Relaxed crystal structures

YAl3B2 (P6/mmm), relaxed in PBEsol:
{"group": "P6/mmm", "cell": {"a": 5.288, "c": 3.404}, "sites": [["Y", "1a", 0, 0, 0], ["Al", "3g", 0.5, 0, 0.5], ["B", "2c", "1/3", "2/3", 0]]}

YTi3B2 (P6/mmm), relaxed in PBEsol:
{"group": "P6/mmm", "cell": {"a": 5.663, "c": 3.235}, "sites": [["Y", "1a", 0, 0, 0], ["Ti", "3g", 0.5, 0, 0.5], ["B", "2c", "1/3", "2/3", 0]]}

YSc3B2 (P6/mmm), relaxed in PBEsol:
{"group": "P6/mmm", "cell": {"a": 6.161, "c": 3.35}, "sites": [["Y", "1a", 0, 0, 0], ["Sc", "3g", 0.5, 0, 0.5], ["B", "2c", "1/3", "2/3", 0]]}
